Relaxed structures from a DFT study of these cases:
- tetrakis(dimethylamido)hafnium adsorbed on a full inhibitor layer of bis(dimethylamino)dimethylsilane (bound by SiMe2(NMe2)2 → SiC6H17N2* + ½ H2; 2.0 per nm²) on bare Mo(110)
- the reaction Hf(NMe2)4 → C8H23HfN4* + H* (by C-H scission; Hf(NMe2)4 = tetrakis(dimethylamido)hafnium) at a full inhibitor layer of bis(dimethylamino)dimethylsilane (bound by SiMe2(NMe2)2 → SiC6H17N2* + ½ H2; 2.0 per nm²) on bare Mo(110)
- the reaction [C6H17N2Si]* + Hf(NMe2)4 → NMe2* + [C6H17N2Si]Hf(NMe2)3* (Hf(NMe2)4 = tetrakis(dimethylamido)hafnium) at a full inhibitor layer of bis(dimethylamino)dimethylsilane (bound by SiMe2(NMe2)2 → SiC6H17N2* + ½ H2; 2.0 per nm²) on bare Mo(110)
- the reaction Hf(NMe2)4 → Hf(NMe2)3* + NMe2* (Hf(NMe2)4 = tetrakis(dimethylamido)hafnium) at a full inhibitor layer of bis(dimethylamino)dimethylsilane (bound by SiMe2(NMe2)2 → SiC6H17N2* + ½ H2; 2.0 per nm²) on bare Mo(110)
- tetrakis(dimethylamido)hafnium adsorbed on a full inhibitor layer of bis(dimethylamino)dimethylsilane (bound by SiMe2(NMe2)2 → SiC6H17N2* + ½ H2; 2.0 per nm²), less one molecule per cell, on bare Mo(110)
- the reaction Hf(NMe2)4 → C8H23HfN4* + H* (by C-H scission; Hf(NMe2)4 = tetrakis(dimethylamido)hafnium) at a full inhibitor layer of bis(dimethylamino)dimethylsilane (bound by SiMe2(NMe2)2 → SiC6H17N2* + ½ H2; 2.0 per nm²), less one molecule per cell, on bare Mo(110)

They can include metastable forms and reference structures, such as a clean host or a free molecule. Learned potentials proposed many of the starting structures, and made any amorphous part.

A slab (C26H75HfMo88N10Si3), relaxed in r2SCAN+rVV10 with the first 44 atoms held:
203
Lattice="12.9631 0 0 -6.1003 11.8623 0 0 0 30" pbc="T T F"
Mo 6.482 0 6
Mo 9.15 0.539 6
Mo 11.819 1.078 6
Mo 1.525 1.618 6
Mo 4.194 2.157 6
Mo 6.863 2.696 6
Mo 9.532 3.235 6
Mo -0.762 3.774 6
Mo 1.906 4.314 6
Mo 4.575 4.853 6
Mo 7.244 5.392 6
Mo -3.05 5.931 6
Mo -0.381 6.47 6
Mo 2.288 7.01 6
Mo 4.957 7.549 6
Mo 7.625 8.088 6
Mo -2.669 8.627 6
Mo 0 9.166 6
Mo 2.669 9.706 6
Mo 5.338 10.245 6
Mo -4.957 10.784 6
Mo -2.288 11.323 6
Mo 0 0 8.223
Mo 2.669 0.539 8.223
Mo 5.338 1.078 8.223
Mo 8.007 1.618 8.223
Mo 10.676 2.157 8.223
Mo 0.381 2.696 8.223
Mo 3.05 3.235 8.223
Mo 5.719 3.774 8.223
Mo 8.388 4.314 8.223
Mo -1.906 4.853 8.223
Mo 0.763 5.392 8.223
Mo 3.431 5.931 8.223
Mo 6.1 6.47 8.223
Mo 8.769 7.01 8.223
Mo -1.525 7.549 8.223
Mo 1.144 8.088 8.223
Mo 3.813 8.627 8.223
Mo 6.482 9.166 8.223
Mo -3.813 9.706 8.223
Mo -1.144 10.245 8.223
Mo 1.525 10.784 8.223
Mo 4.194 11.323 8.223
Mo 4.197 2.16 10.447
Mo 6.864 2.706 10.444
Mo -0.381 6.464 10.441
Mo 5.352 10.225 10.435
Mo -4.974 10.794 10.434
Mo 6.488 0.009 10.459
Mo 9.162 0.547 10.479
Mo 11.809 1.074 10.466
Mo 1.53 1.612 10.455
Mo 9.525 3.231 10.47
Mo -0.791 3.758 10.457
Mo 1.908 4.319 10.461
Mo 4.584 4.859 10.466
Mo 7.276 5.408 10.457
Mo -3.041 5.942 10.476
Mo 2.287 7.009 10.46
Mo 4.94 7.542 10.471
Mo 7.628 8.081 10.48
Mo -2.679 8.623 10.474
Mo 0.002 9.16 10.458
Mo 2.667 9.72 10.464
Mo -2.284 11.309 10.45
Mo 5.688 3.794 12.546
Mo 2.648 0.566 12.583
Mo 5.331 1.1 12.573
Mo 7.974 1.672 12.629
Mo 0.378 2.691 12.596
Mo 3.077 3.255 12.613
Mo 8.402 4.362 12.59
Mo -1.926 4.823 12.586
Mo 0.802 5.372 12.551
Mo 6.067 6.471 12.636
Mo -1.493 7.519 12.623
Mo 1.144 8.073 12.58
Mo 3.849 8.549 12.607
Mo 6.507 9.207 12.563
Mo -3.756 9.719 12.619
Mo -1.156 10.321 12.616
Mo 1.55 10.719 12.635
Mo 4.149 11.312 12.614
Mo 6.833 11.838 12.568
Mo 10.723 2.14 12.744
Mo 3.401 5.9 12.714
Mo 8.708 7.055 12.747
H 1.975 2.095 13.714
C 4.367 6.816 14.539
H 5.487 6.625 14.647
C -2.638 10.08 14.594
C 3.089 11.088 14.598
H 4.285 7.924 14.724
H -1.542 10.354 14.685
H 2.032 10.719 14.733
H -2.231 5.547 14.898
H 5.697 11.664 14.95
N 7.827 1.764 15.023
H 8.568 3.74 14.961
N -1.373 7.468 15.001
H 7.753 9.578 15.036
H 5.724 1.59 15.071
N 10.796 1.682 15.14
H -0.474 5.583 15.115
H 0.734 7.496 15.06
H 3.672 10.315 15.107
H -3.116 10.92 15.115
H -0.108 1.212 15.173
H 6.821 3.598 15.201
N 8.673 7.654 15.19
H 6.631 8.216 15.189
H 6.578 0.056 15.311
H -0.021 9.082 15.348
C -1.41 6.061 15.415
Si 9.266 0.814 15.496
C 11.906 0.757 15.481
C 6.6 1.118 15.548
C 7.788 3.161 15.471
H 1.3 3.78 15.469
C -0.112 8.013 15.543
Si -2.745 8.493 15.513
C 7.592 8.613 15.531
H 3.588 2.621 15.574
H -0.942 3.297 15.674
H 10.298 3.654 15.735
H 7.45 6.027 15.653
H 2.638 8.745 15.673
H 9.162 5.693 15.841
C 11.042 2.895 15.947
C 8.399 6.446 15.989
Si 3.824 6.063 16.209
C 3.818 3.281 16.423
H 4.89 3.47 16.406
C 1.648 4.303 16.374
N 3.074 4.517 16.361
H 1.13 5.26 16.439
H -1.531 5.945 16.506
H 11.947 0.564 16.561
H 1.849 1.072 16.559
H 6.509 1.248 16.637
H 7.929 3.255 16.561
H -0.034 7.819 16.622
H 7.53 8.769 16.619
C 2.717 8.559 16.743
H 11.036 2.667 17.023
H 6.09 5.197 17.007
N 2.705 7.139 17
H 8.326 6.682 17.061
H 3.618 9.073 17.125
H -4.71 11.314 17.114
H 1.364 3.695 17.25
H 1.854 9.041 17.22
H -3.025 11.859 17.238
C 2.033 0.318 17.338
H 3.584 2.725 17.349
C 5.34 5.922 17.324
C 9.185 0.605 17.367
H 5.841 6.889 17.416
C -2.602 8.691 17.384
H -1.748 9.333 17.616
H 2.287 11.757 17.596
H 10.112 0.183 17.765
H -3.488 9.176 17.802
H 8.977 1.528 17.915
H -2.462 7.744 17.913
H 0.131 2.046 18.132
H 4.999 5.624 18.321
H 6.234 2.518 18.371
C 2.365 6.841 18.378
H 2.37 5.764 18.545
H 1.359 7.216 18.613
H 12.672 0.434 18.738
N 1.785 0.836 18.668
C 0.417 1.27 18.856
H 6.956 0.054 19.126
H 3.062 7.301 19.098
C -0.222 11.841 19.216
H -0.693 10.867 19.27
C 5.853 2.343 19.384
N 5.136 1.077 19.456
H 2.74 3.638 19.471
H 5.197 3.174 19.644
H 0.278 1.68 19.861
H 6.707 2.347 20.073
Hf 3.145 0.982 20.156
H -4.618 10.06 20.28
C 2.571 3.821 20.542
H 1.562 4.252 20.632
H 3.291 4.591 20.857
H -3.269 9.067 20.86
C -3.894 9.944 21.087
N -3.099 11.142 21.217
N 2.71 2.594 21.304
H -4.444 9.722 22.013
H -1.43 10.218 22.144
H 4.587 0.108 22.331
C -2.124 11.058 22.289
C 2.452 2.781 22.711
H 1.435 3.163 22.89
H 2.551 1.834 23.245
H 3.151 3.5 23.162
H -2.602 10.94 23.272

A slab (C26H75HfMo88N10Si3, net moment 1 μB), relaxed in r2SCAN+rVV10 with the first 44 atoms held:
203
Lattice="12.9631 0 0 -6.1003 11.8623 0 0 0 30" pbc="T T F"
Mo 6.482 0 6
Mo 9.15 0.539 6
Mo 11.819 1.078 6
Mo 1.525 1.618 6
Mo 4.194 2.157 6
Mo 6.863 2.696 6
Mo 9.532 3.235 6
Mo -0.762 3.774 6
Mo 1.906 4.314 6
Mo 4.575 4.853 6
Mo 7.244 5.392 6
Mo -3.05 5.931 6
Mo -0.381 6.47 6
Mo 2.288 7.01 6
Mo 4.957 7.549 6
Mo 7.625 8.088 6
Mo -2.669 8.627 6
Mo 0 9.166 6
Mo 2.669 9.706 6
Mo 5.338 10.245 6
Mo -4.957 10.784 6
Mo -2.288 11.323 6
Mo 0 0 8.223
Mo 2.669 0.539 8.223
Mo 5.338 1.078 8.223
Mo 8.007 1.618 8.223
Mo 10.676 2.157 8.223
Mo 0.381 2.696 8.223
Mo 3.05 3.235 8.223
Mo 5.719 3.774 8.223
Mo 8.388 4.314 8.223
Mo -1.906 4.853 8.223
Mo 0.763 5.392 8.223
Mo 3.431 5.931 8.223
Mo 6.1 6.47 8.223
Mo 8.769 7.01 8.223
Mo -1.525 7.549 8.223
Mo 1.144 8.088 8.223
Mo 3.813 8.627 8.223
Mo 6.482 9.166 8.223
Mo -3.813 9.706 8.223
Mo -1.144 10.245 8.223
Mo 1.525 10.784 8.223
Mo 4.194 11.323 8.223
Mo 4.197 2.161 10.447
Mo 6.864 2.704 10.445
Mo -0.381 6.464 10.44
Mo 5.353 10.226 10.436
Mo -4.976 10.795 10.434
Mo 6.487 0.009 10.461
Mo 9.163 0.547 10.483
Mo 11.807 1.073 10.471
Mo 1.529 1.612 10.456
Mo 9.526 3.23 10.472
Mo -0.793 3.756 10.457
Mo 1.908 4.319 10.461
Mo 4.584 4.859 10.467
Mo 7.275 5.406 10.456
Mo -3.042 5.938 10.472
Mo 2.288 7.011 10.46
Mo 4.941 7.544 10.47
Mo 7.628 8.081 10.481
Mo -2.679 8.623 10.474
Mo 0.003 9.163 10.46
Mo 2.667 9.724 10.463
Mo -2.283 11.309 10.453
Mo 5.684 3.795 12.546
Mo 0.805 5.369 12.541
Mo 2.649 0.565 12.585
Mo 5.328 1.097 12.578
Mo 7.972 1.668 12.629
Mo 0.382 2.688 12.597
Mo 3.077 3.251 12.613
Mo 8.404 4.36 12.589
Mo -1.926 4.819 12.588
Mo 6.062 6.472 12.634
Mo -1.492 7.514 12.609
Mo 1.144 8.081 12.583
Mo 3.848 8.552 12.606
Mo 6.509 9.21 12.564
Mo -3.75 9.718 12.622
Mo -1.155 10.323 12.627
Mo 1.548 10.725 12.646
Mo 4.146 11.311 12.625
Mo 6.839 11.836 12.57
Mo 10.733 2.14 12.748
Mo 3.398 5.905 12.71
Mo 8.701 7.05 12.742
H 1.976 2.095 13.716
C 4.345 6.873 14.515
H 5.465 6.695 14.635
C -2.616 10.016 14.605
C 3.077 11.122 14.614
H 4.25 7.984 14.697
H -1.526 10.306 14.702
H 2.014 10.768 14.748
H 8.67 3.771 14.889
H -2.273 5.5 14.853
N 7.867 1.823 15.019
H -0.507 5.499 15.032
N -1.376 7.403 14.966
H 0.735 7.425 14.988
H 7.768 9.562 14.994
H 5.712 11.653 14.981
H 5.764 1.702 15.083
H 6.911 3.688 15.145
H 3.653 10.341 15.118
H -3.105 10.846 15.122
H -0.085 1.197 15.214
N 10.82 1.679 15.177
N 8.664 7.626 15.157
H 6.631 8.218 15.2
H -0.016 9.003 15.336
H 6.58 0.166 15.427
C 7.869 3.233 15.42
H 1.251 3.884 15.399
C -1.428 5.992 15.356
C 11.925 0.744 15.513
Si 9.275 0.842 15.522
C -0.105 7.93 15.501
Si -2.739 8.424 15.511
C 7.605 8.609 15.51
C 6.63 1.243 15.587
H 3.485 2.64 15.634
H 7.439 5.986 15.562
H -0.913 3.3 15.67
H 2.605 8.805 15.688
H 10.326 3.636 15.835
H 9.145 5.677 15.85
C 8.362 6.418 15.947
C 11.091 2.884 15.985
Si 3.798 6.117 16.181
C 1.599 4.395 16.312
N 3.027 4.585 16.307
C 3.741 3.339 16.444
H 4.819 3.496 16.408
H 1.097 5.358 16.386
H -1.529 5.858 16.447
H 3.986 0.688 16.47
H 8.02 3.361 16.506
H -4.417 11.708 16.5
H 11.966 0.554 16.595
H -0.003 7.701 16.57
H 7.578 8.792 16.594
H 6.557 1.467 16.66
C 2.678 8.607 16.756
H 6.061 5.224 16.933
H 8.228 6.659 17.009
N 2.69 7.186 16.993
H 11.149 2.637 17.055
H 1.298 3.777 17.174
H 1.8 9.066 17.231
H 3.564 9.135 17.154
H -1.762 10.977 17.195
C 5.328 5.959 17.266
H 5.84 6.921 17.342
C 4.086 0.154 17.422
C 9.157 0.657 17.395
H 3.494 2.853 17.403
C -2.623 8.513 17.388
C -4.392 11.819 17.579
H 8.323 0 17.652
H -1.652 8.898 17.708
H 10.06 0.197 17.804
H -3.382 9.191 17.786
H 9.005 1.606 17.919
H -2.755 7.536 17.863
H 4.932 0.592 17.96
H 0.784 0.026 18.137
N 2.876 0.256 18.221
H 5.013 5.668 18.272
C 2.333 6.853 18.359
H 2.363 5.773 18.508
H 1.313 7.197 18.584
H 5.798 3.174 18.927
H 3.004 7.318 19.099
H 1.254 2.737 19.358
H 5.987 1.551 19.621
H -0.308 1.959 19.616
C 5.658 2.573 19.839
H 3.93 4.638 19.888
C 0.593 2.323 20.133
Hf 3.12 0.928 20.174
N 4.286 2.591 20.304
H -3.49 9.96 20.376
H 6.343 2.969 20.603
H -1.868 9.283 20.551
C 3.879 3.917 20.717
H 0.294 3.158 20.784
N 1.259 1.264 20.868
C -2.605 9.951 21.022
H 2.851 3.908 21.088
N -2.082 11.292 21.203
H 12.465 0.231 21.419
H 4.521 4.301 21.523
H -0.098 10.688 21.617
C 0.415 0.651 21.865
H -2.898 9.499 21.981
C -0.903 11.309 22.038
H 5.575 0.465 22.145
H -5.15 11.707 22.367
H 0.098 1.375 22.63
H -1.115 10.922 23.045

A slab (C20H58HfMo88N8Si2), relaxed in r2SCAN+rVV10 with the first 44 atoms held:
177
Lattice="12.9631 0 0 -6.1003 11.8623 0 0 0 27.5" pbc="T T F"
Mo 6.482 0 6
Mo 9.15 0.539 6
Mo 11.819 1.078 6
Mo 1.525 1.618 6
Mo 4.194 2.157 6
Mo 6.863 2.696 6
Mo 9.532 3.235 6
Mo -0.762 3.774 6
Mo 1.906 4.314 6
Mo 4.575 4.853 6
Mo 7.244 5.392 6
Mo -3.05 5.931 6
Mo -0.381 6.47 6
Mo 2.288 7.01 6
Mo 4.957 7.549 6
Mo 7.625 8.088 6
Mo -2.669 8.627 6
Mo 0 9.166 6
Mo 2.669 9.706 6
Mo 5.338 10.245 6
Mo -4.957 10.784 6
Mo -2.288 11.323 6
Mo 0 0 8.223
Mo 2.669 0.539 8.223
Mo 5.338 1.078 8.223
Mo 8.007 1.618 8.223
Mo 10.676 2.157 8.223
Mo 0.381 2.696 8.223
Mo 3.05 3.235 8.223
Mo 5.719 3.774 8.223
Mo 8.388 4.314 8.223
Mo -1.906 4.853 8.223
Mo 0.763 5.392 8.223
Mo 3.431 5.931 8.223
Mo 6.1 6.47 8.223
Mo 8.769 7.01 8.223
Mo -1.525 7.549 8.223
Mo 1.144 8.088 8.223
Mo 3.813 8.627 8.223
Mo 6.482 9.166 8.223
Mo -3.813 9.706 8.223
Mo -1.144 10.245 8.223
Mo 1.525 10.784 8.223
Mo 4.194 11.323 8.223
Mo 6.865 2.704 10.437
Mo -0.383 6.462 10.437
Mo 2.285 7.006 10.45
Mo 5.357 10.232 10.438
Mo -4.975 10.797 10.438
Mo 6.481 0.004 10.452
Mo 9.16 0.54 10.48
Mo 11.804 1.068 10.473
Mo 1.544 1.634 10.467
Mo 4.197 2.16 10.45
Mo 9.522 3.228 10.478
Mo -0.78 3.761 10.462
Mo 1.923 4.329 10.486
Mo 4.558 4.837 10.486
Mo 7.262 5.405 10.462
Mo -3.04 5.938 10.478
Mo 4.938 7.533 10.466
Mo 7.641 8.098 10.473
Mo -2.679 8.626 10.48
Mo 0.001 9.162 10.452
Mo 2.674 9.716 10.459
Mo -2.292 11.313 10.459
Mo 2.66 0.546 12.534
Mo 0.354 2.694 12.548
Mo 6.129 6.472 12.547
Mo 3.822 8.62 12.534
Mo 5.329 1.097 12.557
Mo 7.966 1.668 12.623
Mo 5.668 3.784 12.554
Mo 8.405 4.343 12.592
Mo -1.923 4.824 12.592
Mo 0.814 5.383 12.553
Mo -1.485 7.498 12.623
Mo 1.152 8.069 12.556
Mo 6.506 9.2 12.564
Mo -1.139 10.301 12.627
Mo 1.52 10.728 12.627
Mo 6.838 11.829 12.563
Mo 10.695 2.117 12.725
Mo 8.749 7.05 12.727
Mo -3.738 9.707 12.653
Mo 4.119 11.322 12.653
Mo 3.094 3.291 12.847
Mo 3.389 5.876 12.846
H 0.466 2.366 14.636
H 6.016 6.786 14.643
C -2.536 9.986 14.631
C 2.917 11.042 14.63
H -1.429 10.229 14.695
H 1.811 10.797 14.694
H 2.251 0.65 14.772
H 4.231 8.519 14.774
H 8.779 3.701 14.865
H -2.293 5.462 14.865
N 7.833 1.812 15.012
N 2.547 2.717 14.983
N 3.93 6.452 14.981
N -1.351 7.353 15.014
H 5.747 1.915 15.061
H 7.004 3.724 15.067
H -0.519 5.443 15.073
H 0.735 7.251 15.065
H -0.242 0.736 15.2
H 3.928 1.14 15.218
H 0.88 3.994 15.231
H 5.588 5.166 15.241
H 2.551 8.032 15.21
H 6.723 8.426 15.192
H 7.97 9.653 15.169
H 3.354 10.218 15.198
H -2.972 10.811 15.199
H 5.374 11.373 15.166
H 6.39 0.274 15.323
N 10.73 1.503 15.309
C 1.157 2.933 15.319
C 5.316 6.23 15.326
N 8.714 7.66 15.304
H 0.091 8.893 15.324
C 2.876 1.358 15.371
C 7.927 3.226 15.382
C -1.444 5.939 15.385
C 3.602 7.812 15.369
C 6.541 1.331 15.55
C 11.747 0.468 15.618
Si 9.145 0.743 15.566
C -0.06 7.836 15.552
Si -2.665 8.422 15.565
C 7.695 8.693 15.614
H -1.169 3.284 15.671
H 7.646 5.881 15.667
Hf 3.249 4.582 15.816
C 11.012 2.69 16.136
C 8.432 6.472 16.13
H 10.141 3.329 16.23
H 9.301 5.83 16.218
H 0.91 2.561 16.327
H 5.561 6.604 16.333
H 2.609 1.141 16.418
H 3.864 8.026 16.417
H 8.043 3.368 16.467
H -1.563 5.798 16.469
H 6.467 1.501 16.633
H 0.012 7.667 16.635
H 11.859 0.34 16.705
H 7.579 8.816 16.702
H 11.33 2.4 17.148
H 8.119 6.76 17.143
N 4.586 3.86 17.226
H 0.039 4.322 17.224
H 6.448 4.842 17.228
N 1.906 5.294 17.224
C 8.955 0.543 17.431
C -2.478 8.622 17.43
H -1.588 9.207 17.673
H 1.965 11.818 17.672
H 9.813 0.009 17.847
H 2.848 2.759 17.759
H 3.647 6.394 17.757
H -3.336 9.159 17.845
C 5.823 4.226 17.868
C 0.667 4.934 17.866
H 8.876 1.497 17.96
H -2.403 7.668 17.96
C 3.862 2.962 18.116
H 6.411 3.337 18.148
H 0.084 5.826 18.145
C 2.632 6.19 18.115
H 4.373 1.992 18.213
H 2.123 7.162 18.213
H 0.845 4.374 18.8
H 5.641 4.784 18.803
H 3.763 3.389 19.126
H 2.733 5.763 19.124

A slab (C20H58HfMo88N8Si2), relaxed in r2SCAN+rVV10 with the first 44 atoms held:
177
Lattice="12.9631 0 0 -6.1003 11.8623 0 0 0 27.5" pbc="T T F"
Mo 6.482 0 6
Mo 9.15 0.539 6
Mo 11.819 1.078 6
Mo 1.525 1.618 6
Mo 4.194 2.157 6
Mo 6.863 2.696 6
Mo 9.532 3.235 6
Mo -0.762 3.774 6
Mo 1.906 4.314 6
Mo 4.575 4.853 6
Mo 7.244 5.392 6
Mo -3.05 5.931 6
Mo -0.381 6.47 6
Mo 2.288 7.01 6
Mo 4.957 7.549 6
Mo 7.625 8.088 6
Mo -2.669 8.627 6
Mo 0 9.166 6
Mo 2.669 9.706 6
Mo 5.338 10.245 6
Mo -4.957 10.784 6
Mo -2.288 11.323 6
Mo 0 0 8.223
Mo 2.669 0.539 8.223
Mo 5.338 1.078 8.223
Mo 8.007 1.618 8.223
Mo 10.676 2.157 8.223
Mo 0.381 2.696 8.223
Mo 3.05 3.235 8.223
Mo 5.719 3.774 8.223
Mo 8.388 4.314 8.223
Mo -1.906 4.853 8.223
Mo 0.763 5.392 8.223
Mo 3.431 5.931 8.223
Mo 6.1 6.47 8.223
Mo 8.769 7.01 8.223
Mo -1.525 7.549 8.223
Mo 1.144 8.088 8.223
Mo 3.813 8.627 8.223
Mo 6.482 9.166 8.223
Mo -3.813 9.706 8.223
Mo -1.144 10.245 8.223
Mo 1.525 10.784 8.223
Mo 4.194 11.323 8.223
Mo 4.199 2.164 10.445
Mo 6.858 2.702 10.444
Mo -0.38 6.468 10.436
Mo 5.349 10.237 10.447
Mo -4.977 10.789 10.424
Mo 6.481 0.017 10.46
Mo 9.142 0.538 10.483
Mo 11.81 1.07 10.453
Mo 1.54 1.626 10.457
Mo 9.52 3.229 10.469
Mo -0.758 3.772 10.458
Mo 1.919 4.334 10.482
Mo 4.558 4.839 10.485
Mo 7.263 5.409 10.465
Mo -3.037 5.949 10.466
Mo 2.274 7 10.457
Mo 4.928 7.525 10.482
Mo 7.627 8.093 10.473
Mo -2.683 8.626 10.468
Mo 0.005 9.168 10.455
Mo 2.667 9.71 10.462
Mo -2.289 11.315 10.453
Mo 2.641 0.534 12.506
Mo 8.391 4.346 12.547
Mo 3.809 8.594 12.528
Mo 5.378 1.108 12.568
Mo 10.694 2.175 12.612
Mo 0.36 2.704 12.558
Mo 5.716 3.764 12.563
Mo -1.909 4.875 12.585
Mo 0.819 5.348 12.618
Mo 6.115 6.48 12.579
Mo -1.505 7.519 12.62
Mo 1.155 8.056 12.56
Mo 6.498 9.201 12.579
Mo -3.781 9.717 12.622
Mo -1.143 10.307 12.59
Mo 4.203 11.315 12.613
Mo 6.826 11.845 12.568
Mo 8.031 1.63 12.722
Mo 8.734 7.064 12.741
Mo 1.569 10.773 12.674
Mo 3.087 3.197 12.782
Mo 3.362 5.836 12.862
C -2.658 10.112 14.562
H -1.547 10.34 14.631
C 2.851 10.781 14.572
H 3.989 10.786 14.591
H 10.185 3.123 14.748
H 5.851 6.723 14.685
H 4.359 0.794 14.803
H 10.689 1.38 14.82
N 2.91 2.346 14.918
H -2.237 5.6 14.882
H 1.703 0.573 15.018
H 5.61 4.969 15.024
N -1.384 7.537 14.958
H 0.696 7.48 14.979
H 2.655 9.772 14.959
N 8.605 1.764 15.108
H 0.821 2.073 15.134
N 3.849 6.147 15.065
H -3.077 10.948 15.131
H 6.668 8.341 15.208
H 0.028 9.124 15.158
C 10.017 2.15 15.253
H 4.975 2.376 15.294
H 7.972 3.759 15.323
H -0.493 5.666 15.269
C 5.263 5.974 15.285
N 8.69 7.668 15.258
H 4.079 8.236 15.266
H 7.85 9.636 15.258
C 1.757 1.594 15.433
C 4.128 1.701 15.4
C -1.457 6.147 15.431
C -0.102 8.081 15.449
Si -2.741 8.548 15.507
Hf 2.684 4.385 15.606
H 2.444 7.633 15.597
C 7.627 8.637 15.642
H -0.083 11.636 15.63
H 6.759 2.548 15.732
H 9.076 5.63 15.714
C 3.5 7.411 15.714
C 7.814 2.787 15.805
Si 8.432 0.112 15.858
H -0.543 3.371 15.86
H 7.451 6.166 16.048
C 8.493 6.461 16.091
H 5.039 11.089 16.242
H 10.312 2.268 16.304
H 5.531 6.196 16.328
H 4.039 1.395 16.451
H 1.792 1.512 16.53
H -1.693 6.102 16.503
H -0.007 7.981 16.538
C 0.593 11.735 16.48
N 0.94 4.617 16.674
H 7.517 8.684 16.735
C -0.213 3.755 16.829
H 3.75 7.385 16.788
H 8.096 2.867 16.867
H 5.827 4.251 16.909
H 6.326 0.674 17.122
H 8.749 6.647 17.144
H 0.564 10.805 17.056
C 4.759 11.498 17.213
H -1.059 4.296 17.272
N 3.357 11.861 17.256
H 11.516 0.5 17.409
N 3.777 3.936 17.355
C -2.535 8.822 17.36
H -0.016 2.894 17.491
H -1.708 9.515 17.531
C 5.183 3.88 17.699
H 1.92 6.194 17.683
C 1.027 5.568 17.769
H 0.154 6.235 17.792
H -3.429 9.286 17.783
H 5.5 2.845 17.916
H -2.332 7.914 17.934
H 4.985 10.74 17.976
H 2.009 3.19 18.262
C 3.08 3.254 18.438
C 9.099 0.556 18.544
H 8.036 0.795 18.587
H 3.459 2.225 18.566
H 5.397 4.464 18.61
H 1.077 5.071 18.749
H 9.662 1.477 18.767
H 3.24 3.762 19.403
H 3.215 11.706 19.351

A slab (C12H34Mo88N4Si2), relaxed in r2SCAN+rVV10 with the first 44 atoms held:
140
Lattice="12.9631 0 0 -6.1003 11.8623 0 0 0 25" pbc="T T F"
Mo 6.482 0 6
Mo 9.15 0.539 6
Mo 11.819 1.078 6
Mo 1.525 1.618 6
Mo 4.194 2.157 6
Mo 6.863 2.696 6
Mo 9.532 3.235 6
Mo -0.762 3.774 6
Mo 1.906 4.314 6
Mo 4.575 4.853 6
Mo 7.244 5.392 6
Mo -3.05 5.931 6
Mo -0.381 6.47 6
Mo 2.288 7.01 6
Mo 4.957 7.549 6
Mo 7.625 8.088 6
Mo -2.669 8.627 6
Mo 0 9.166 6
Mo 2.669 9.706 6
Mo 5.338 10.245 6
Mo -4.957 10.784 6
Mo -2.288 11.323 6
Mo 0 0 8.223
Mo 2.669 0.539 8.223
Mo 5.338 1.078 8.223
Mo 8.007 1.618 8.223
Mo 10.676 2.157 8.223
Mo 0.381 2.696 8.223
Mo 3.05 3.235 8.223
Mo 5.719 3.774 8.223
Mo 8.388 4.314 8.223
Mo -1.906 4.853 8.223
Mo 0.763 5.392 8.223
Mo 3.431 5.931 8.223
Mo 6.1 6.47 8.223
Mo 8.769 7.01 8.223
Mo -1.525 7.549 8.223
Mo 1.144 8.088 8.223
Mo 3.813 8.627 8.223
Mo 6.482 9.166 8.223
Mo -3.813 9.706 8.223
Mo -1.144 10.245 8.223
Mo 1.525 10.784 8.223
Mo 4.194 11.323 8.223
Mo 6.862 2.696 10.444
Mo -0.382 6.467 10.442
Mo 2.283 7.009 10.448
Mo -4.974 10.795 10.439
Mo 6.477 0.01 10.454
Mo 9.14 0.53 10.476
Mo 11.812 1.073 10.472
Mo 1.532 1.618 10.468
Mo 4.198 2.158 10.453
Mo 9.519 3.221 10.467
Mo -0.768 3.769 10.45
Mo 1.906 4.314 10.461
Mo 4.579 4.85 10.461
Mo 7.261 5.406 10.469
Mo -3.039 5.943 10.457
Mo 4.946 7.549 10.465
Mo 7.632 8.098 10.474
Mo -2.679 8.621 10.476
Mo -0.001 9.166 10.466
Mo 2.661 9.713 10.463
Mo 5.348 10.242 10.456
Mo -2.287 11.312 10.459
Mo 8.387 4.352 12.549
Mo 12.958 -0.001 12.586
Mo 2.667 0.568 12.582
Mo 5.346 1.103 12.573
Mo 10.686 2.168 12.603
Mo 0.389 2.689 12.596
Mo 3.064 3.232 12.607
Mo 5.701 3.783 12.595
Mo -1.911 4.841 12.58
Mo 0.804 5.354 12.552
Mo 3.435 5.917 12.62
Mo 6.08 6.458 12.572
Mo -1.495 7.495 12.64
Mo 1.158 8.054 12.576
Mo 3.804 8.58 12.558
Mo 6.499 9.182 12.591
Mo -3.766 9.714 12.621
Mo -1.152 10.302 12.627
Mo 4.191 11.327 12.617
Mo 7.991 1.624 12.722
Mo 8.728 7.038 12.742
Mo 1.555 10.768 12.67
C -2.667 9.967 14.605
C 2.815 10.793 14.576
H 3.909 11.094 14.644
H -1.566 10.191 14.702
H 9.89 3.183 14.93
H -2.206 5.401 14.932
H 10.462 1.49 14.987
N -1.388 7.357 15.017
H 7.688 9.443 15.017
H 2.837 9.774 14.998
N 8.345 1.748 15.096
H 0.719 7.38 15.119
N 8.618 7.512 15.128
H 6.571 8.056 15.095
H -0.458 5.48 15.244
H -3.115 10.801 15.162
H 7.591 3.706 15.305
H -0.028 8.977 15.298
H 5.71 0.052 15.389
C 9.72 2.2 15.391
H 6.387 2.445 15.531
C -1.419 5.952 15.466
Si -2.799 8.361 15.498
C 7.522 8.46 15.473
H 8.995 5.48 15.638
C -0.13 7.926 15.562
C 7.423 2.714 15.735
H 7.308 5.968 15.668
Si 8.152 0.076 15.81
C 8.325 6.289 15.909
C 0.253 11.734 16.253
H 9.903 2.279 16.471
H -1.607 5.867 16.546
H 4.679 10.987 16.472
H 7.432 8.583 16.561
H 0.078 10.715 16.607
H -0.077 7.805 16.652
H 7.591 2.766 16.821
H 6.041 0.55 17.048
H 8.389 6.48 16.988
N 2.928 11.822 17.304
C -2.719 8.561 17.366
C 4.325 11.442 17.396
H 11.073 0.442 17.616
H -1.867 9.191 17.631
H -3.611 9.067 17.742
H -2.619 7.619 17.911
H 4.468 10.712 18.204
H 7.512 0.78 18.516
C 8.568 0.522 18.559
H 9.128 1.431 18.831
H 2.605 11.666 19.378
